Relaxed surfaces of TiCoGe (P-62m)

Miller indices refer to the conventional cell with roughly a = 6.2 Å, c = 3.7 Å. A slab's termination, or an adsorbate's site, needn't be the most stable one. Unless it was free, the lattice is the bulk crystal's, which may come from another functional.

A (11-21) slab (30 Co, 30 Ge and 30 Ti atoms), relaxed in r2SCAN with the first 30 atoms held:
90
Lattice="9.5699 0 0 0 10.8488 0 0 0 25.3651" pbc="T T F"
Ge 4.103 0 10.902
Co 6.487 0 10.912
Co 1.702 5.424 10.912
Ge 8.888 5.424 10.902
Ge 0.685 1.808 12.086
Ge 5.47 3.616 12.086
Ge 5.47 7.233 12.086
Ge 0.685 9.041 12.086
Ti 7.701 2.284 12.273
Ti 2.916 3.141 12.273
Ti 2.916 7.708 12.273
Ti 7.701 8.565 12.273
Co 4.962 1.345 12.673
Co 0.177 4.08 12.673
Co 0.177 6.769 12.673
Co 4.962 9.504 12.673
Ti 2.377 0 12.896
Ti 7.162 5.424 12.896
Ge 6.838 0 13.27
Co 9.222 0 13.279
Ge 2.053 5.424 13.27
Co 4.437 5.424 13.279
Ge 3.421 1.808 14.453
Ge 8.206 3.616 14.453
Ge 8.206 7.233 14.453
Ge 3.421 9.041 14.453
Ti 0.866 2.284 14.64
Ti 5.651 3.141 14.64
Ti 5.651 7.708 14.64
Ti 0.866 8.565 14.64
Ge 5.087 1.834 7.212
Ge 0.302 3.59 7.212
Ge 0.302 7.259 7.212
Ge 5.087 9.014 7.212
Ti 2.561 2.351 7.688
Ti 7.346 3.073 7.688
Ti 7.346 7.776 7.688
Ti 2.561 8.498 7.688
Ti 6.743 0 8.139
Ti 1.958 5.424 8.139
Ge 1.628 0 8.156
Co 9.339 1.392 8.207
Co 4.554 4.033 8.207
Ge 6.413 5.424 8.156
Co 4.554 6.816 8.207
Co 9.339 9.457 8.207
Co 4.004 0 8.495
Co 8.789 5.424 8.495
Ge 7.616 1.777 9.809
Ge 2.831 3.647 9.809
Ge 2.831 7.201 9.809
Ge 7.616 9.072 9.809
Ti 5.039 2.221 9.879
Ti 0.254 3.203 9.879
Ti 0.254 7.646 9.879
Ti 5.039 8.627 9.879
Co 2.178 1.33 10.157
Co 6.963 4.094 10.157
Co 6.963 6.755 10.157
Co 2.178 9.518 10.157
Ti 9.444 0 10.39
Ti 4.659 5.424 10.39
Co 7.675 1.333 15.173
Co 2.89 4.092 15.173
Co 2.89 6.757 15.173
Co 7.675 9.516 15.173
Ti 5.134 0 15.293
Ti 0.35 5.424 15.293
Ge 0.111 0 15.424
Ge 4.896 5.424 15.424
Co 2.503 0 15.76
Co 7.288 5.424 15.76
Ti 3.383 2.206 16.984
Ti 8.168 3.219 16.984
Ti 8.168 7.63 16.984
Ti 3.383 8.643 16.984
Co 0.533 1.359 17.16
Ge 6.005 1.814 17.161
Ge 1.22 3.61 17.161
Co 5.318 4.066 17.16
Co 5.318 6.783 17.16
Ge 1.22 7.239 17.161
Ge 6.005 9.034 17.161
Co 0.533 9.49 17.16
Ti 7.888 0 17.358
Ti 3.103 5.424 17.358
Co 4.469 0 17.618
Co 9.254 5.424 17.618
Ge 2.19 0 18.179
Ge 6.975 5.424 18.179

A (20-21) slab (18 Co, 18 Ge and 18 Ti atoms, net moment 2 μB), relaxed in r2SCAN with the first 18 atoms held:
54
Lattice="6.2636 0 0 3.1318 9.043 0 0 0 26.9971" pbc="T T F"
Ge 6.264 0.725 11.69
Ti 4.945 2.972 11.709
Co 7.04 4.982 12.043
Co 3.908 0.447 12.061
Ti 2.637 7.236 12.052
Ge 6.264 7.236 12.052
Ti 1.813 2.458 12.395
Ge 3.132 4.705 12.414
Co 4.711 8.684 13.137
Ge 6.264 3.62 13.86
Ti 4.945 5.866 13.879
Ge 3.132 1.088 14.222
Ti 5.769 1.088 14.222
Co 3.908 3.342 14.231
Co 7.04 7.877 14.213
Ti 8.077 5.353 14.565
Ge 3.132 7.599 14.584
Co 1.579 2.535 15.307
Ge 3.267 4.093 7.188
Ge 6.148 1.678 7.405
Ti 8.019 6.142 7.534
Ti 2.507 1.65 7.834
Ge 6.261 8.05 7.834
Co 7.212 3.869 7.886
Co 3.934 8.654 8.049
Ti 4.986 5.78 8.191
Co 4.712 2.931 8.746
Ti 4.991 0.198 9.415
Ge 3.118 6.936 9.525
Co 0.788 1.934 9.708
Ti 2.647 4.366 9.839
Co 7.008 6.598 9.828
Ge 6.265 4.272 9.95
Ti 5.008 8.599 10.223
Ge 3.154 1.841 10.27
Co 4.706 5.798 10.941
Ge 6.277 6.471 16.009
Ti 5.014 8.743 16.044
Ge 3.132 4.072 16.286
Ti 5.776 3.938 16.447
Co 3.89 1.753 16.485
Co 3.9 6.397 16.589
Ge 6.302 1.385 16.728
Ti 8.108 8.135 16.853
Co 7.823 5.35 17.555
Ti 1.884 2.62 18.111
Co 3.861 8.684 18.262
Co 4.053 4.314 18.364
Ti 5.694 6.682 18.448
Ge 2.994 0.316 18.476
Ti 5 1.964 18.804
Ge 3.133 6.464 18.945
Ge 6.333 4.178 19.107
Co 8.013 8.306 19.306

A (10-11) slab (24 Co, 24 Ge and 24 Ti atoms), relaxed in r2SCAN:
72
Lattice="6.2636 0 0 0 13.0402 0 0 0 26.739" pbc="T T F"
Co 4.68 2.542 7.822
Ti 4.902 5.184 7.958
Ti 1.894 11.743 8.005
Ge 3.254 0.708 8.076
Ge 0.12 7.215 8.298
Co 0.919 1.207 8.637
Co 4.063 7.629 8.641
Ge 3.054 9.675 8.612
Ge 0.262 3.425 8.708
Ti 2.749 3.126 8.974
Ti 5.683 9.624 9.028
Ge 6.04 12.18 9.136
Ge 2.925 5.665 9.287
Co 3.796 11.836 9.7
Co 0.702 5.406 9.89
Ti 5.029 1.362 10.063
Ti 1.838 7.853 10.142
Co 4.723 4.091 10.322
Co 1.534 10.618 10.307
Ti 1.855 0.365 10.567
Ti 4.981 6.859 10.661
Co 3.894 9.372 10.928
Co 0.774 2.873 11.002
Ge 3.131 2.522 11.384
Ge 6.236 9.061 11.406
Ti 5.764 11.584 11.804
Ti 2.64 5.047 11.874
Ge 3.128 11.393 11.94
Ge 6.25 4.855 12.048
Ge 6.261 1.005 12.328
Co 3.914 0.522 12.447
Ge 3.114 7.533 12.374
Co 0.758 7.062 12.498
Ti 4.85 3.014 13.218
Ti 1.735 9.579 13.184
Co 1.563 12.527 13.331
Co 4.695 6.043 13.408
Ti 1.719 2.515 13.52
Ti 4.867 8.991 13.554
Co 3.89 11.508 14.24
Co 0.783 5.008 14.292
Ge 3.129 4.525 14.411
Ge 6.246 11.037 14.364
Ge 3.118 0.675 14.691
Ge 6.26 7.177 14.798
Ti 5.772 0.483 14.864
Ti 2.632 6.986 14.934
Ge 3.104 9.509 15.332
Ge 0 3.008 15.355
Co 3.905 2.657 15.737
Co 0.762 9.199 15.811
Ti 1.85 11.711 16.078
Ti 4.986 5.165 16.172
Co 1.591 1.439 16.417
Co 4.665 7.952 16.432
Ti 4.969 10.717 16.597
Ti 1.897 4.168 16.676
Co 3.834 0.124 16.85
Co 0.664 6.735 17.039
Ge 6.058 12.905 17.451
Ge 2.908 6.39 17.603
Ti 2.551 8.946 17.71
Ti 5.88 2.403 17.764
Ge 3.393 2.106 18.031
Co 4.051 4.324 18.101
Ge 6.186 8.895 18.127
Co 0.931 10.941 18.098
Ge 3.252 11.355 18.441
Ge 0.121 4.821 18.663
Ti 5.026 6.827 18.734
Ti 1.771 0.346 18.781
Co 1.546 2.987 18.918

A (11-20) slab (24 Co, 24 Ge and 24 Ti atoms), relaxed in r2SCAN with the first 28 atoms held:
72
Lattice="7.2354 0 0 0 10.8488 0 0 0 26.4032" pbc="T T F"
Ge 1.809 0 10.976
Ge 5.427 0 10.976
Ge 0 3.616 10.976
Ge 3.618 3.616 10.976
Ge 0 7.233 10.976
Ge 3.618 7.233 10.976
Co 0 1.345 11.753
Co 3.618 1.345 11.753
Co 0 9.504 11.753
Co 3.618 9.504 11.753
Co 0 5.424 12.555
Co 3.618 5.424 12.555
Ti 1.809 3.141 12.79
Ti 5.427 3.141 12.79
Ti 1.809 7.708 12.79
Ti 5.427 7.708 12.79
Ti 1.809 0 13.614
Ti 5.427 0 13.614
Ge 0 1.808 14.108
Ge 3.618 1.808 14.108
Ge 1.809 5.424 14.108
Ge 5.427 5.424 14.108
Ge 0 9.041 14.108
Ge 3.618 9.041 14.108
Co 0 4.08 14.885
Co 3.618 4.08 14.885
Co 0 6.769 14.885
Co 3.618 6.769 14.885
Ti 1.809 0 7.625
Ti 5.427 0 7.625
Ge 0 1.893 7.67
Ge 3.618 1.893 7.67
Ge 0 8.956 7.67
Ge 3.618 8.956 7.67
Ge 1.809 5.424 7.879
Ge 5.427 5.424 7.879
Co 0 4.131 8.644
Co 3.618 4.131 8.644
Co 0 6.718 8.644
Co 3.618 6.718 8.644
Co 0 0 9.41
Co 3.618 0 9.41
Ti 1.809 2.311 9.577
Ti 5.427 2.311 9.577
Ti 1.809 8.538 9.577
Ti 5.427 8.538 9.577
Ti 1.809 5.424 10.536
Ti 5.427 5.424 10.536
Co 0 0 15.717
Co 3.618 0 15.717
Ti 1.809 2.19 15.926
Ti 5.427 2.19 15.926
Ti 1.809 8.659 15.926
Ti 5.427 8.659 15.926
Ti 1.809 5.424 16.842
Ti 5.427 5.424 16.842
Ge 0 3.616 17.218
Ge 3.618 3.616 17.218
Ge 0 7.233 17.218
Ge 3.618 7.233 17.218
Ge 1.809 0 17.612
Ge 5.427 0 17.612
Co 0 1.396 17.882
Co 3.618 1.396 17.882
Co 0 9.453 17.882
Co 3.618 9.453 17.882
Co 0 5.424 18.729
Co 3.618 5.424 18.729
Ti 1.809 2.653 18.821
Ti 5.427 2.653 18.821
Ti 1.809 8.195 18.821
Ti 5.427 8.195 18.821
